Relaxed point defects in Ca5Al2As6 (Pbam)

Each is one defect in a periodic cell, named by the atoms that it adds and removes. Nearby atoms may have rearranged, and its site needn't be the most stable one. Unless it was free, the lattice is the bulk crystal's, which may come from another functional.

One interstitial H atom (Al12As36Ca30H, charge +1), loosely relaxed in r2SCAN+rVV10:
79
Lattice="-11.3222 0 0 0 0 -12.423 0 -13.1062 0" pbc="T T T"
As -1.798 -10.69 -12.419
Ca -9.33 -6.366 -12.42
Ca -1.018 -3.273 -12.419
As -9.505 -2.349 -12.42
As -5.461 -11.846 -10.359
Al -7.498 -10.265 -10.351
Al -1.936 -9.307 -10.355
As -3.883 -7.827 -10.355
As -0.185 -5.312 -10.362
As -7.445 -5.231 -10.351
Al -9.381 -3.733 -10.352
Al -3.733 -2.766 -10.355
As -1.79 -1.255 -10.356
H -8.803 -0.079 -10.358
As -9.547 -11.814 -10.349
As -11.121 -7.793 -10.34
As -5.903 -1.2 -10.347
As -1.797 -10.69 -8.292
Ca -4.631 -9.819 -8.275
As -7.487 -8.925 -8.278
Ca -2.001 -6.672 -8.288
Ca -5.663 -6.526 -8.282
Ca -9.33 -6.365 -8.28
As -3.847 -4.137 -8.287
Ca -1.018 -3.273 -8.295
Ca -6.676 -3.236 -8.276
As -9.506 -2.35 -8.282
Ca -3.668 -0.14 -8.277
Ca -0.041 -13.101 -8.206
Ca -7.591 -12.926 -8.186
Ca -10.31 -9.759 -8.188
As -9.523 -11.792 -6.202
As -5.439 -11.841 -6.209
Al -7.573 -10.294 -6.192
Al -1.926 -9.308 -6.211
As -3.872 -7.82 -6.217
As -11.122 -7.746 -6.187
As -0.205 -5.284 -6.226
As -7.45 -5.236 -6.213
Al -9.388 -3.733 -6.211
Al -3.728 -2.778 -6.209
As -1.79 -1.278 -6.207
As -5.847 -1.216 -6.191
Ca -11.32 -13.085 -4.141
Ca -7.648 -12.947 -4.139
As -1.804 -10.689 -4.144
Ca -10.3 -9.78 -4.137
Ca -4.633 -9.814 -4.143
As -7.473 -8.908 -4.139
Ca -1.999 -6.667 -4.145
Ca -5.66 -6.526 -4.141
Ca -9.325 -6.365 -4.138
As -3.842 -4.149 -4.143
Ca -1.013 -3.272 -4.145
Ca -6.676 -3.244 -4.14
As -9.504 -2.362 -4.139
Ca -3.652 -0.124 -4.143
As -9.524 -11.791 -2.073
As -5.44 -11.841 -2.085
Al -7.574 -10.293 -2.087
Al -1.926 -9.309 -2.076
As -3.871 -7.82 -2.07
As -11.121 -7.747 -2.074
As -0.206 -5.285 -2.075
As -7.451 -5.235 -2.066
Al -9.388 -3.733 -2.069
Al -3.727 -2.778 -2.077
As -1.79 -1.277 -2.082
As -5.847 -1.217 -2.081
Ca -0.04 -13.101 -0.075
Ca -7.588 -12.922 -0.095
Ca -10.311 -9.762 -0.083
Ca -4.631 -9.819 -0.011
As -7.487 -8.925 -0.001
Ca -2.001 -6.673 -0.002
Ca -5.663 -6.525 -0.001
As -3.846 -4.137 0
Ca -6.677 -3.235 -0.004
Ca -3.667 -0.139 -0.01

One interstitial H atom (Al12As36Ca30H, charge -1), relaxed in r2SCAN+rVV10:
79
Lattice="-11.3222 0 0 0 0 -12.423 0 -13.1062 0" pbc="T T T"
Ca -10.322 -9.868 -12.387
As -7.497 -8.962 -12.415
Ca -1.95 -6.719 -12.361
Ca -5.665 -6.567 -12.4
Ca -9.385 -6.405 -12.368
Ca -1.002 -3.278 -12.39
As -9.471 -11.946 -10.357
As -5.439 -11.885 -10.363
Al -7.585 -10.374 -10.359
Al -1.898 -9.448 -10.36
As -11.19 -7.891 -10.358
As -3.877 -7.904 -10.358
As -7.461 -5.24 -10.358
As -0.149 -5.166 -10.363
Al -9.437 -3.714 -10.359
Al -3.731 -2.777 -10.361
As -5.872 -1.251 -10.354
As -1.821 -1.234 -10.361
H -11.26 -9.655 -10.347
Ca -1.951 -6.719 -8.358
Ca -7.65 -12.988 -8.268
Ca -10.326 -9.866 -8.328
Ca -4.655 -9.859 -8.281
As -7.501 -8.965 -8.3
Ca -5.668 -6.57 -8.316
Ca -9.387 -6.404 -8.349
As -3.838 -4.174 -8.298
Ca -6.681 -3.277 -8.288
Ca -1.003 -3.279 -8.331
As -9.482 -2.365 -8.255
Ca -3.673 -0.156 -8.274
Ca -0.003 -0.015 -8.286
As -1.855 -10.767 -8.241
As -5.471 -11.878 -6.211
As -9.547 -11.828 -6.212
Al -7.611 -10.329 -6.221
Al -1.939 -9.345 -6.219
As -11.119 -7.801 -6.221
As -3.873 -7.839 -6.229
As -7.463 -5.291 -6.228
As -0.217 -5.328 -6.228
Al -9.399 -3.782 -6.224
Al -3.722 -2.808 -6.224
As -5.859 -1.257 -6.203
As -1.785 -1.307 -6.214
Ca -7.664 -12.969 -4.148
As -1.82 -10.72 -4.148
Ca -10.314 -9.821 -4.144
Ca -4.643 -9.847 -4.146
As -7.483 -8.953 -4.146
Ca -1.994 -6.716 -4.148
Ca -5.667 -6.565 -4.148
Ca -9.343 -6.412 -4.147
As -3.848 -4.178 -4.148
Ca -6.689 -3.284 -4.148
Ca -1.017 -3.31 -4.149
As -9.51 -2.41 -4.147
Ca -3.667 -0.164 -4.148
Ca -0.005 -0.012 -4.148
As -5.47 -11.879 -2.092
As -9.544 -11.829 -2.083
Al -7.61 -10.328 -2.071
Al -1.939 -9.343 -2.076
As -11.119 -7.802 -2.066
As -3.873 -7.837 -2.067
As -7.463 -5.289 -2.065
As -0.217 -5.329 -2.073
Al -9.399 -3.782 -2.07
Al -3.722 -2.805 -2.074
As -5.86 -1.256 -2.083
As -1.784 -1.306 -2.084
As -1.853 -10.765 -0.058
Ca -7.649 -12.986 -0.025
Ca -4.654 -9.858 -0.013
As -3.837 -4.172 -0.001
Ca -6.68 -3.276 -0.006
As -9.48 -2.364 -0.037
Ca -3.673 -0.156 -0.022
Ca 0.001 -0.014 -0.011

One interstitial H atom (Al12As36Ca30H, atomic moments summing to 0.4 μB), loosely relaxed in r2SCAN+rVV10:
79
Lattice="-11.3222 0 0 0 0 -12.423 0 -13.1062 0" pbc="T T T"
Ca -1.942 -6.677 -12.365
Ca -5.656 -6.524 -12.399
Ca -9.371 -6.377 -12.365
As -3.836 -4.131 -12.414
Ca -0.998 -3.254 -12.38
As -9.556 -11.817 -10.352
As -5.482 -11.842 -10.358
Al -7.527 -10.261 -10.352
Al -1.862 -9.379 -10.354
As -3.844 -7.858 -10.354
As -7.456 -5.202 -10.352
As -0.15 -5.179 -10.355
Al -9.432 -3.686 -10.352
Al -3.723 -2.744 -10.354
As -1.812 -1.197 -10.354
H -8.802 -0.077 -10.359
As -11.092 -7.979 -10.35
As -5.898 -1.202 -10.348
As -1.829 -10.73 -8.252
Ca -4.628 -9.815 -8.278
As -7.49 -8.925 -8.277
Ca -1.941 -6.678 -8.343
Ca -5.655 -6.524 -8.307
Ca -9.37 -6.377 -8.339
As -3.837 -4.131 -8.293
Ca -0.998 -3.254 -8.325
Ca -6.68 -3.238 -8.28
As -9.483 -2.314 -8.258
Ca -3.675 -0.131 -8.268
Ca -0.045 -13.099 -8.2
Ca -7.601 -12.929 -8.192
Ca -10.335 -9.783 -8.211
As -9.522 -11.796 -6.196
As -5.447 -11.84 -6.204
Al -7.58 -10.293 -6.196
Al -1.932 -9.306 -6.212
As -3.864 -7.803 -6.226
As -11.12 -7.746 -6.196
As -0.209 -5.281 -6.223
As -7.457 -5.247 -6.225
Al -9.389 -3.735 -6.22
Al -3.723 -2.78 -6.213
As -1.791 -1.278 -6.201
As -5.848 -1.219 -6.189
Ca -11.321 -13.086 -4.141
Ca -7.65 -12.95 -4.141
As -1.807 -10.683 -4.143
Ca -10.303 -9.776 -4.14
Ca -4.63 -9.804 -4.142
As -7.473 -8.907 -4.14
Ca -1.995 -6.668 -4.142
Ca -5.66 -6.525 -4.141
Ca -9.33 -6.36 -4.141
As -3.845 -4.148 -4.142
Ca -6.683 -3.253 -4.141
Ca -1.012 -3.275 -4.142
As -9.504 -2.37 -4.14
Ca -3.653 -0.123 -4.142
As -9.522 -11.796 -2.084
As -5.446 -11.84 -2.088
Al -7.58 -10.294 -2.085
Al -1.93 -9.305 -2.073
As -3.864 -7.803 -2.06
As -11.12 -7.747 -2.08
As -0.21 -5.281 -2.065
As -7.458 -5.246 -2.056
Al -9.39 -3.735 -2.06
Al -3.722 -2.78 -2.072
As -1.791 -1.278 -2.085
As -5.847 -1.219 -2.084
Ca -0.045 -13.099 -0.082
Ca -7.599 -12.927 -0.09
Ca -10.335 -9.783 -0.069
As -1.829 -10.728 -0.035
Ca -4.628 -9.815 -0.006
As -7.49 -8.926 -0.004
Ca -6.679 -3.238 -0.001
As -9.482 -2.312 -0.02
Ca -3.674 -0.13 -0.015
